Relaxed surfaces of ZnCoS2 (P-4m2)

Miller indices refer to the conventional cell with roughly a = 3.7 Å, c = 5.2 Å. A slab's termination, or an adsorbate's site, needn't be the most stable one. Unless it was free, the lattice is the bulk crystal's, which may come from another functional.

A (100) slab (6 Co, 12 S and 6 Zn atoms), relaxed in PBEsol with the first 8 atoms held:
24
Lattice="6.3775 0 0 -2.1698 5.997 0 0 0 23.1774" pbc="T T F"
Co 3.189 0 10.673
S 5.231 0.805 10.673
Co -1.085 2.999 10.673
S 0.957 3.803 10.673
Zn 0 0 12.504
S 2.199 0.695 12.504
Zn 2.104 2.999 12.504
S 4.303 3.693 12.504
S 4.961 0.994 7.01
S 0.687 3.992 7.01
Co -0.619 2.672 7.978
Co 1.484 5.67 7.978
Zn 6.273 0.073 8.729
Zn 1.999 3.072 8.729
S 2.115 0.753 8.935
S 4.219 3.752 8.935
S 5.213 0.817 14.335
S 0.939 3.816 14.335
Co 3.16 0.02 14.389
Co 5.264 3.019 14.389
Zn 2.408 2.785 15.71
Zn -1.866 5.784 15.71
S 2.262 0.65 16.315
S 4.366 3.649 16.315

A (112) slab (12 Co, 24 S and 12 Zn atoms), relaxed in PBEsol:
48
Lattice="5.1802 0 0 0 14.7091 0 0 0 23.3477" pbc="T T F"
S 1.133 1.723 6.976
S 1.133 9.078 6.976
S 1.347 5.567 7.062
S 1.347 12.922 7.062
Zn 0.289 3.673 7.641
Zn 0.289 11.028 7.641
Co 0.615 7.287 8.087
Co 0.615 14.641 8.087
Zn 2.501 1.831 8.821
S 3.786 7.239 8.848
Zn 2.501 9.186 8.821
S 3.786 14.594 8.848
Co 2.433 5.544 8.916
Co 2.433 12.898 8.916
S 3.727 3.797 9.061
S 3.727 11.152 9.061
S 1.193 5.486 10.712
S 1.193 12.841 10.712
Zn 5.126 0.086 10.762
S 1.24 1.995 10.823
Co 5.096 3.722 10.77
Zn 5.126 7.44 10.762
S 1.24 9.35 10.823
Co 5.096 11.077 10.77
S 3.831 3.649 12.525
S 3.831 11.004 12.525
S 3.783 0.158 12.635
Co 2.506 1.923 12.577
Zn 2.536 5.559 12.586
S 3.783 7.513 12.635
Co 2.506 9.277 12.577
Zn 2.536 12.913 12.586
S 1.137 1.847 14.286
S 1.137 9.202 14.286
Co 5.023 0.101 14.432
Co 5.023 7.456 14.432
Zn 5.091 3.814 14.527
S 1.196 5.76 14.5
Zn 5.091 11.168 14.527
S 1.196 13.114 14.5
Co 3.205 5.712 15.261
Co 3.205 13.067 15.261
Zn 2.88 1.971 15.706
Zn 2.88 9.326 15.706
S 3.937 0.077 16.285
S 3.937 7.432 16.285
S 3.723 3.921 16.371
S 3.723 11.276 16.371

A (201) slab (12 Co, 24 S and 12 Zn atoms), relaxed in PBEsol with the first 20 atoms held:
48
Lattice="7.3259 0 0 -3.663 11.0651 0 0 0 23.9889" pbc="T T F"
S 1.831 3.823 10.066
S 5.494 3.823 10.066
Co -1.831 10.497 10.466
Co 1.831 10.497 10.466
S 0 0.573 10.867
S 3.663 0.573 10.867
Zn 0 7.427 11.331
Zn 3.663 7.427 11.331
S -1.831 8.749 11.794
S 1.831 8.749 11.794
Co 1.831 4.358 12.195
Co 5.494 4.358 12.195
S 0 5.499 12.595
S 3.663 5.499 12.595
Zn 0 1.289 13.059
Zn 3.663 1.289 13.059
S 1.831 2.61 13.522
S 5.494 2.61 13.522
Co -1.831 9.284 13.923
Co 1.831 9.284 13.923
S 0 1.751 7.277
S 3.663 1.751 7.277
Co 1.831 1.093 8.037
Co 5.494 1.093 8.037
S -1.832 10.052 8.251
S 1.831 10.052 8.251
Zn 0 8.893 8.81
Zn 3.662 8.893 8.81
S 0 6.657 9.073
S 3.663 6.657 9.073
Zn 0 2.491 9.518
Zn 3.663 2.491 9.518
Co -1.831 5.945 10.057
Co 1.831 5.945 10.057
S 0 10.416 14.323
S 3.663 10.416 14.323
Zn 0 6.272 14.86
Zn 3.663 6.272 14.86
S -1.832 7.553 15.222
S 1.831 7.553 15.222
Co 1.832 3.176 15.645
Co 5.495 3.176 15.645
S 0 4.248 15.977
S 3.663 4.248 15.977
Zn 0.001 0.636 16.195
Zn 3.664 0.636 16.195
S 1.832 1.501 17.108
S 5.495 1.501 17.108

A (101) slab (8 Co, 16 S and 8 Zn atoms), relaxed in PBEsol with the first 16 atoms held:
32
Lattice="6.3775 0 0 0 7.3259 0 0 0 23.8201" pbc="T T F"
Zn 2.17 0 10.009
Co 5.359 1.831 10.009
Zn 2.17 3.663 10.009
Co 5.359 5.494 10.009
S 6.349 0 10.703
S 6.349 3.663 10.703
S 3.316 1.831 10.813
S 3.316 5.494 10.813
Zn 0.066 0 13.007
Co 3.255 1.831 13.007
Zn 0.066 3.663 13.007
Co 3.255 5.494 13.007
S 4.245 0 13.702
S 4.245 3.663 13.702
S 1.213 1.831 13.812
S 1.213 5.494 13.812
Co 1.301 1.831 7.128
Co 1.301 5.494 7.128
S 2.212 0 7.669
Zn 4.422 0 7.711
S 2.212 3.663 7.669
Zn 4.422 3.663 7.711
S 5.671 1.831 7.795
S 5.671 5.494 7.795
Co 1.106 1.831 15.985
Co 1.106 5.494 15.985
Zn 4.31 0 16.071
Zn 4.31 3.663 16.071
S 2.033 0 16.608
S 2.033 3.663 16.608
S 5.461 1.831 16.774
S 5.461 5.494 16.774
